Relaxed point defects in Nb2V2C3 (C2/m)

Each is one defect in a periodic cell, named by the atoms that it adds and removes. Nearby atoms may have rearranged, and its site needn't be the most stable one. Unless it was free, the lattice is the bulk crystal's, which may come from another functional.

One interstitial F atom (C30FNb20V20), relaxed in r2SCAN with the lattice free:
71
Lattice="-3.7237 -7.7037 -5.034 3.7237 -7.7037 5.034 -10.3956 0 -0.0049" pbc="T T T"
Nb -10.435 -7.683 -4.52
C -11.877 -9.226 -3.759
C -6.694 -7.683 -3.75
C -11.877 -6.139 -3.759
V -7.873 -9.28 -3.304
V -2.694 -7.683 -3.293
V -7.873 -6.086 -3.304
F -9.333 -7.683 -2.687
V -11.425 -12.315 -1.769
V -6.226 -10.773 -1.775
V -11.478 -9.279 -1.753
V -6.234 -7.683 -1.759
V -11.478 -6.087 -1.753
V -6.226 -4.593 -1.775
V -11.425 -3.051 -1.769
C -7.464 -12.303 -1.323
C -2.268 -10.769 -1.3
C -7.455 -9.219 -1.299
C -2.253 -7.683 -1.308
C -7.455 -6.147 -1.299
C -2.268 -4.597 -1.3
C -7.464 -3.063 -1.323
Nb -8.996 -13.836 -0.739
Nb -3.796 -12.301 -0.742
Nb -8.975 -10.757 -0.711
Nb -3.783 -9.22 -0.729
Nb -3.783 -6.145 -0.729
Nb -8.975 -4.609 -0.711
Nb -3.796 -3.065 -0.742
Nb -8.996 -1.53 -0.739
Nb -8.946 -7.683 -0.551
C -0.006 -15.387 0.001
C -5.216 -13.843 -0.025
C -0.014 -12.304 -0.009
C -5.211 -10.767 -0.021
C -10.408 -9.228 -0.024
C -5.221 -7.683 -0.027
C -10.408 -6.138 -0.024
C -5.211 -4.599 -0.021
C -0.014 -3.062 -0.009
C -5.216 -1.523 -0.025
Nb -1.447 -13.847 0.702
Nb -6.641 -12.312 0.67
Nb -1.433 -10.772 0.72
Nb -6.62 -9.236 0.709
Nb -1.432 -7.683 0.69
Nb -6.62 -6.13 0.709
Nb -1.433 -4.594 0.72
Nb -6.641 -3.054 0.67
Nb -1.447 -1.518 0.702
C -2.952 -12.284 1.267
C -8.156 -10.763 1.286
C -2.969 -9.226 1.261
C -2.969 -6.14 1.261
C -8.156 -4.603 1.286
C -2.952 -3.082 1.267
C -8.133 -7.683 1.35
V 1.004 -12.293 1.736
V -4.201 -10.755 1.735
V -4.193 -7.683 1.721
V -4.201 -4.611 1.735
V 1.004 -3.073 1.737
V 0.997 -9.233 1.773
V 0.997 -6.133 1.773
V -2.504 -9.237 3.224
V -2.504 -6.129 3.224
V -7.71 -7.683 3.275
C -3.777 -7.683 3.637
C 1.464 -9.226 3.744
C 1.464 -6.139 3.744
Nb -0.072 -7.683 4.318
